Relaxed point defects in In4Lu15HfN20 (R3m)

Each is one defect in a periodic cell, named by the atoms that it adds and removes. Nearby atoms may have rearranged, and its site needn't be the most stable one. Unless it was free, the lattice is the bulk crystal's, which may come from another functional.

One interstitial H atom (HHfIn4Lu15N20), relaxed in r2SCAN with the lattice free:
41
Lattice="3.3527 5.8071 0 0 -11.6142 0 0 27.0999 -13.5073" pbc="T T T"
N 0.002 23.233 -12.211
N 0.002 17.446 -12.147
N 1.661 20.32 -12.147
N 1.696 26.127 -12.147
Lu 0.002 13.55 -10.866
Lu 1.683 16.461 -10.866
Lu 1.674 22.268 -10.866
Lu 0.002 19.362 -10.814
N 0.002 9.868 -9.477
N 1.519 12.495 -9.477
N 0.002 15.491 -9.49
N 1.838 18.302 -9.477
H 0.002 7.748 -8.814
Hf 0.002 11.619 -8.195
Lu 0.002 5.842 -8.137
Lu 1.652 8.7 -8.137
Lu 1.705 14.507 -8.137
N 1.645 10.67 -6.806
N 0.002 13.516 -6.806
N 1.712 16.478 -6.806
N 0.002 7.748 -6.603
Lu 0.002 3.876 -5.407
Lu 1.678 6.78 -5.399
Lu 0.002 9.683 -5.399
Lu 1.679 12.587 -5.399
N 0.002 0.005 -4.011
N 1.661 2.919 -4.033
N 0.002 5.791 -4.033
N 1.697 8.726 -4.033
Lu 0.002 -3.867 -2.651
Lu 1.678 -0.963 -2.663
Lu 0.002 1.94 -2.663
Lu 1.679 4.844 -2.663
N 0.002 -7.738 -1.328
N 1.68 -4.835 -1.345
N 0.002 -1.929 -1.345
N 1.677 0.972 -1.345
In 1.675 -8.704 -0.003
In 0.002 -5.806 -0.003
In 1.682 -2.897 -0.003
In 0.002 0.005 -0.006
